Relaxed structures from a DFT study of Ru(CH3NC(CH3)NCH2) adsorbed on Al-terminated RuAl(100)

They can include metastable forms and reference structures, such as a clean host or a free molecule. Learned potentials proposed many of the starting structures, and made any amorphous part.

A slab (Al48C4H8N2Ru37), relaxed in rev-vdW-DF2 with the first 48 atoms held:
99
Lattice="10.7907 0 0 -4.1503 9.9606 0 0 0 27.5" pbc="T T F"
Al 0 0 6
Al 4.15 0.83 6
Al 8.3 1.66 6
Al 1.66 2.49 6
Al 5.81 3.32 6
Al -0.83 4.15 6
Al 3.32 4.98 6
Al 7.471 5.81 6
Al 0.83 6.64 6
Al 4.98 7.471 6
Al -1.66 8.3 6
Al 2.49 9.131 6
Ru 2.075 0.415 7.496
Ru 6.225 1.245 7.496
Ru -0.415 2.075 7.496
Ru 3.735 2.905 7.496
Ru 7.886 3.735 7.496
Ru 1.245 4.565 7.496
Ru 5.395 5.395 7.496
Ru -1.245 6.225 7.496
Ru 2.905 7.056 7.496
Ru 7.055 7.886 7.496
Ru 0.415 8.716 7.496
Ru 4.565 9.546 7.496
Al 0 0 8.993
Al 4.15 0.83 8.993
Al 8.3 1.66 8.993
Al 1.66 2.49 8.993
Al 5.81 3.32 8.993
Al -0.83 4.15 8.993
Al 3.32 4.98 8.993
Al 7.471 5.81 8.993
Al 0.83 6.64 8.993
Al 4.98 7.471 8.993
Al -1.66 8.3 8.993
Al 2.49 9.131 8.993
Ru 2.075 0.415 10.489
Ru 6.225 1.245 10.489
Ru -0.415 2.075 10.489
Ru 3.735 2.905 10.489
Ru 7.886 3.735 10.489
Ru 1.245 4.565 10.489
Ru 5.395 5.395 10.489
Ru -1.245 6.225 10.489
Ru 2.905 7.056 10.489
Ru 7.055 7.886 10.489
Ru 0.415 8.716 10.489
Ru 4.565 9.546 10.489
Al 4.155 0.845 11.97
Al 8.296 1.647 11.986
Al 1.659 2.496 11.967
Al 5.822 3.304 11.978
Al -0.839 4.155 11.984
Al 3.312 4.983 11.97
Al 7.494 5.807 11.978
Al 0.835 6.637 11.976
Al 4.986 7.474 11.975
Al -1.67 8.292 11.963
Al 2.493 9.146 11.994
Al 6.617 9.956 11.976
Ru 2.923 7.053 13.44
Ru 2.065 0.414 13.518
Ru -0.414 2.072 13.522
Ru 3.745 2.937 13.507
Ru 1.264 4.585 13.529
Ru 5.39 5.361 13.481
Ru 7.058 7.886 13.519
Ru 0.398 8.716 13.48
Ru 6.215 1.272 13.568
Ru 7.865 3.73 13.561
Ru -1.204 6.24 13.565
Ru 4.525 9.498 13.605
Al 4.131 0.858 14.768
Al 8.302 1.658 14.788
Al 1.681 2.513 14.771
Al -0.815 4.153 14.795
Al 7.465 5.811 14.774
Al -1.656 8.304 14.8
Al 6.63 9.954 14.792
Al 0.955 6.68 14.911
Al 5.036 7.373 14.866
Al 2.365 9.183 14.936
Al 5.75 3.359 15.004
Al 3.342 4.983 14.972
Ru 3.037 7.247 16.265
N 5.531 3.528 16.949
N 3.517 4.718 16.91
H 7.422 2.653 17.13
H 1.551 5.26 17.541
C 2.578 5.657 17.508
C 4.509 4.131 17.592
C 6.559 2.889 17.772
H 6.216 1.94 18.222
H 2.879 6.039 18.505
H 6.93 3.548 18.573
C 4.473 4.13 19.1
H 4.816 3.168 19.501
H 3.456 4.312 19.463
H 5.13 4.912 19.519

A slab (Al48C4H8N2Ru37), relaxed in rev-vdW-DF2 with the first 48 atoms held:
99
Lattice="10.7907 0 0 -4.1503 9.9606 0 0 0 27.5" pbc="T T F"
Al 0 0 6
Al 4.15 0.83 6
Al 8.3 1.66 6
Al 1.66 2.49 6
Al 5.81 3.32 6
Al -0.83 4.15 6
Al 3.32 4.98 6
Al 7.471 5.81 6
Al 0.83 6.64 6
Al 4.98 7.471 6
Al -1.66 8.3 6
Al 2.49 9.131 6
Ru 2.075 0.415 7.496
Ru 6.225 1.245 7.496
Ru -0.415 2.075 7.496
Ru 3.735 2.905 7.496
Ru 7.886 3.735 7.496
Ru 1.245 4.565 7.496
Ru 5.395 5.395 7.496
Ru -1.245 6.225 7.496
Ru 2.905 7.056 7.496
Ru 7.055 7.886 7.496
Ru 0.415 8.716 7.496
Ru 4.565 9.546 7.496
Al 0 0 8.993
Al 4.15 0.83 8.993
Al 8.3 1.66 8.993
Al 1.66 2.49 8.993
Al 5.81 3.32 8.993
Al -0.83 4.15 8.993
Al 3.32 4.98 8.993
Al 7.471 5.81 8.993
Al 0.83 6.64 8.993
Al 4.98 7.471 8.993
Al -1.66 8.3 8.993
Al 2.49 9.131 8.993
Ru 2.075 0.415 10.489
Ru 6.225 1.245 10.489
Ru -0.415 2.075 10.489
Ru 3.735 2.905 10.489
Ru 7.886 3.735 10.489
Ru 1.245 4.565 10.489
Ru 5.395 5.395 10.489
Ru -1.245 6.225 10.489
Ru 2.905 7.056 10.489
Ru 7.055 7.886 10.489
Ru 0.415 8.716 10.489
Ru 4.565 9.546 10.489
Al 4.154 0.833 11.981
Al 8.287 1.65 11.962
Al 1.665 2.496 11.988
Al 5.784 3.317 11.978
Al -0.829 4.166 11.964
Al 3.325 4.967 11.986
Al 7.464 5.816 11.968
Al 0.844 6.629 11.974
Al 4.98 7.476 11.988
Al -1.666 8.304 11.964
Al 2.513 9.13 11.978
Al 6.642 9.953 11.974
Ru 2.085 0.398 13.443
Ru 6.222 1.246 13.528
Ru -0.435 2.068 13.474
Ru 7.873 3.735 13.512
Ru 1.238 4.592 13.532
Ru 5.398 5.396 13.538
Ru -1.238 6.273 13.495
Ru 7.098 7.912 13.542
Ru 0.405 8.674 13.48
Ru 3.695 2.855 13.612
Ru 2.885 7.053 13.558
Ru 4.605 9.559 13.564
Al -0.848 4.181 14.74
Al 8.303 1.664 14.799
Al 5.803 3.317 14.797
Al 3.308 4.986 14.801
Al 7.505 5.832 14.778
Al 5.001 7.479 14.791
Al 2.482 9.128 14.774
Al 0.114 0.033 14.922
Al 4.205 0.72 14.882
Al 1.522 2.58 14.903
Al 0.795 6.633 15.03
Al -1.597 8.317 15.09
Ru 2.191 0.667 16.229
C 0.086 6.803 16.948
N -1.046 7.753 16.891
H -0.243 5.798 17.288
H 0.841 7.159 17.675
N -2.176 9.496 17.889
C -1.533 8.319 17.999
H 0.687 0.972 18.684
C 1.128 0.01 18.979
H -3.849 9.271 19.199
H -0.903 6.696 19.266
C -1.385 7.675 19.349
H -2.374 7.543 19.816
H 1.702 0.175 19.906
H -0.789 8.303 20.03
